Relaxed surfaces of InSnCuS4 (P4122)

Miller indices refer to the conventional cell with roughly a = 7.4 Å, c = 10.5 Å. A slab's termination, or an adsorbate's site, needn't be the most stable one. Unless it was free, the lattice is the bulk crystal's, which may come from another functional.

A (001) slab (8 Cu, 8 In, 32 S and 8 Sn atoms), relaxed in r2SCAN with the first 26 atoms held:
56
Lattice="7.4431 0 0 0 14.8862 0 0 0 24.8458" pbc="T T F"
In 1.832 0 11.11
S 0.039 1.893 11.111
Sn 1.833 3.722 11.11
S 0.039 5.55 11.108
S 3.677 5.551 11.061
In 1.832 7.443 11.11
S 0.039 9.336 11.111
Sn 1.833 11.165 11.11
S 0.039 12.993 11.108
S 3.677 12.994 11.061
S 3.677 1.892 11.158
S 3.677 9.336 11.158
Cu 5.548 5.548 12.423
Cu 5.548 12.991 12.423
S 1.893 0.039 13.734
S 5.55 0.039 13.738
In 0 1.832 13.736
Sn 3.722 1.833 13.736
S 1.892 3.677 13.687
S 1.893 7.482 13.734
S 5.55 7.482 13.738
In 0 9.275 13.736
Sn 3.722 9.276 13.736
S 1.892 11.12 13.687
S 5.551 3.677 13.785
S 5.551 11.12 13.785
S 5.532 3.722 8.16
Cu 2.165 9.239 8.167
S 5.557 11.298 8.183
S 5.534 0.035 8.278
S 1.918 7.161 8.329
S 5.564 7.348 8.298
S 1.896 14.674 8.407
S 1.895 3.826 8.53
S 1.916 11.3 8.489
Sn 3.878 5.514 8.604
In 7.296 5.486 8.587
Sn 3.875 13.108 8.605
In 7.293 13.128 8.586
Cu 5.535 1.942 9.71
Cu 5.534 9.393 9.662
Cu 1.948 5.551 15.155
Cu 1.939 12.964 15.169
Sn 5.605 3.996 16.231
Sn 5.586 11.201 16.25
In 5.587 14.609 16.242
S 3.873 1.902 16.347
In 5.583 7.426 16.271
S 3.779 9.346 16.312
S 7.281 9.346 16.444
S 7.13 1.902 16.499
S 7.427 5.601 16.551
S 7.416 12.941 16.563
Cu 1.789 2.073 16.677
S 3.793 5.595 16.671
S 3.787 12.933 16.681

A (101) slab (8 Cu, 8 In, 32 S and 8 Sn atoms), relaxed in r2SCAN with the first 22 atoms held:
56
Lattice="7.4431 0 0 0 12.8752 0 0 0 25.7553" pbc="T T F"
S 3.766 1.038 11.671
S 7.404 1.076 11.697
S 1.892 4.343 11.717
S 5.551 4.264 11.661
S 3.677 7.439 11.723
S 1.893 10.737 11.692
S 5.55 10.74 11.694
S 0.039 7.476 11.751
Cu 1.895 2.15 12.456
Cu 5.548 8.549 12.512
Sn 1.833 6.421 13.243
In 5.611 12.859 13.243
Cu 5.548 4.293 13.975
Cu 1.895 10.692 14.03
S 0.039 5.366 14.736
S 1.893 2.105 14.795
S 5.55 2.102 14.793
S 3.677 5.403 14.764
S 1.892 8.499 14.77
S 5.551 8.578 14.826
S 3.766 11.804 14.816
S 7.404 11.766 14.789
In 5.584 4.294 6.713
Sn 1.864 10.729 7.05
Cu 5.579 8.576 8.611
S 0.074 9.696 8.63
Cu 1.864 2.145 8.738
S 3.785 3.234 8.718
S 7.365 3.199 8.674
S 1.903 6.411 8.743
S 5.548 6.373 8.681
S 3.666 9.729 8.671
S 1.896 12.778 8.685
S 5.54 0 8.778
In 0.006 5.365 10.145
Sn 5.611 2.131 10.175
Sn 3.713 5.369 10.155
In 1.834 8.548 10.209
Sn 3.739 11.792 10.237
In 7.431 11.79 10.23
Sn 3.712 1.081 16.339
Sn 5.605 10.701 16.347
In 0.028 1.073 16.36
In 1.831 4.244 16.38
Sn 3.721 7.486 16.365
In 7.42 7.481 16.389
Cu 1.851 10.73 17.523
Cu 5.588 4.245 17.582
S 1.891 6.441 17.741
S 5.552 12.836 17.719
S 1.93 0.03 17.817
S 3.707 3.142 17.827
S 5.514 6.427 17.806
S 3.753 9.629 17.769
S 7.395 9.666 17.806
S 0.014 3.175 17.868

A (211) slab (16 Cu, 16 In, 64 S and 16 Sn atoms), relaxed in r2SCAN with the first 38 atoms held:
112
Lattice="12.8752 0 0 -4.2695 14.2458 0 0 0 27.0712" pbc="T T F"
Cu 4.262 2.233 11.564
Cu 2.167 9.439 11.593
S -1.089 12.334 11.909
S 2.069 1.604 11.952
S 8.551 1.582 11.964
S 1.047 5.146 11.955
S 7.522 5.233 11.994
S -0.024 8.74 12.019
S 6.452 8.712 12.035
S 5.312 12.337 12.011
Sn 8.581 7.441 12.744
In 10.715 0.347 12.792
S 11.811 2.6 13.515
S 2.217 13.274 13.53
S 8.61 13.295 13.516
S 5.336 2.596 13.609
S 4.31 6.204 13.573
S 10.71 6.232 13.555
S 3.277 9.743 13.601
S 9.678 9.653 13.552
Cu 0.024 12.642 13.915
Cu 2.119 5.508 14.002
In 7.513 1.325 14.343
In 6.429 4.851 14.33
Sn -1.059 8.447 14.343
In 1.043 1.285 14.367
Sn 5.346 8.408 14.367
Sn 4.295 12.004 14.379
Cu 8.565 11.3 14.737
Cu 10.739 4.26 14.766
S 7.484 7.156 15.082
S -0.021 10.649 15.138
S 6.372 10.671 15.125
S 5.35 14.214 15.128
S 3.219 0.054 15.167
S 2.149 3.533 15.209
S 8.548 3.562 15.192
S 1.009 7.158 15.185
S 8.519 9.471 6.861
S 2.377 9.318 7.013
S 4.351 2.367 7.105
S 3.47 5.889 7.271
S 1.186 12.978 7.293
Sn -1.135 4.483 7.899
In 6.255 1.086 8.132
Cu 0.54 8.807 8.147
In -3.281 11.113 8.139
In 3.121 11.45 8.145
Cu 2.557 1.666 8.247
Sn 5.31 4.421 8.215
Sn 4.262 8.18 8.228
S 7.516 3.296 8.519
Cu 8.277 8.183 8.624
S 5.372 10.387 8.616
S 6.413 6.856 8.743
S 4.114 13.881 8.714
S 1.028 3.245 8.833
S -0.021 6.706 8.763
S -0.941 10.35 8.844
S -2.187 13.762 8.757
Cu 10.306 0.243 9.264
Sn -0.006 12.624 9.509
In 2.143 5.513 9.557
S 10.76 4.181 10.297
S 5.316 0.574 10.448
S 4.275 4.237 10.448
S 3.207 7.751 10.427
S 9.621 7.823 10.425
S 8.563 11.38 10.429
S 11.952 0.716 10.459
S 2.08 11.405 10.472
Cu 8.432 3.527 10.638
Cu 6.243 10.636 10.729
Sn 0.008 3.002 11.223
In -1.065 6.493 11.159
In 5.386 6.487 11.211
In -2.121 10.024 11.227
Sn -3.179 13.549 11.199
Sn 3.226 13.618 11.192
Sn 4.289 2.22 15.962
In 2.075 9.356 16.012
S -3.151 11.735 16.619
S 5.357 4.422 16.71
S -1.001 4.574 16.696
S 4.29 8.14 16.709
S 3.261 11.594 16.687
S 6.456 1.1 16.772
S -2.103 8.156 16.775
S 0.046 1.05 16.941
Cu 8.542 7.559 17.123
Cu 3.849 5.999 17.247
Cu 10.707 0.438 17.279
Cu 1.86 13.205 17.275
Sn 1.153 3.321 17.433
Sn 7.684 3.346 17.485
In 5.466 10.428 17.507
In -0.967 10.5 17.657
In -1.972 13.9 17.687
Sn -0.056 6.814 17.762
S 3.164 2.013 18.292
S 2.036 5.452 18.375
S 8.226 5.562 18.424
S 1.003 9.003 18.364
S 0.083 12.661 18.409
S 7.382 9.114 18.502
S 6.314 12.619 18.513
S 9.57 2.137 18.591
Sn 8.402 11.344 18.621
In 10.439 4.511 18.815
S -1.083 6.158 19.925
S -2.413 10.811 19.998
S -3.017 12.885 20.005

A (001) slab (8 Cu, 8 In, 32 S and 8 Sn atoms), relaxed in r2SCAN:
56
Lattice="7.4431 0 0 0 14.8862 0 0 0 24.9432" pbc="T T F"
S 5.585 11.273 7.027
S 5.588 14.797 7.099
S 1.947 14.701 7.164
S 1.947 11.237 7.298
In 7.418 13.022 7.407
Sn 3.837 13.024 7.454
Cu 5.564 1.264 8.856
Cu 5.572 10.019 8.872
S 3.589 5.558 9.567
S 7.4 5.558 9.676
In 1.87 0.042 9.78
S 0.091 1.921 9.797
S 0.081 9.315 9.821
Sn 1.867 11.142 9.833
S 3.658 1.927 9.873
S 3.674 9.31 9.881
S 3.7 13.004 9.932
Sn 1.778 3.917 10.016
In 1.782 7.281 9.994
S 0.1 13.004 9.958
Cu 5.426 5.553 11.075
Cu 5.611 12.999 11.167
S 5.574 0.045 12.415
S 1.912 0.035 12.487
In 0.005 1.823 12.461
Sn 3.722 1.822 12.462
S 1.866 3.672 12.489
S 5.532 3.667 12.486
S 1.869 7.488 12.529
S 5.532 7.478 12.456
Sn 3.721 9.266 12.481
In 7.438 9.266 12.482
S 1.911 11.11 12.457
S 5.577 11.115 12.454
Cu 1.832 5.556 13.776
Cu 2.017 12.996 13.868
Sn 5.666 11.36 14.927
In 5.662 14.724 14.95
S 3.743 5.561 15.011
S 7.344 5.561 14.985
S 3.769 1.867 15.062
S 7.362 1.872 15.122
Sn 5.577 3.699 15.11
S 3.785 9.37 15.07
S 7.352 9.364 15.146
In 5.573 7.485 15.163
S 0.043 13.001 15.267
S 3.854 13.001 15.377
Cu 1.871 2.576 16.072
Cu 1.879 8.707 16.087
In 0.026 5.579 17.536
Sn 3.606 5.581 17.489
S 5.496 3.794 17.645
S 5.496 7.258 17.779
S 1.855 7.354 17.844
S 1.858 3.83 17.916
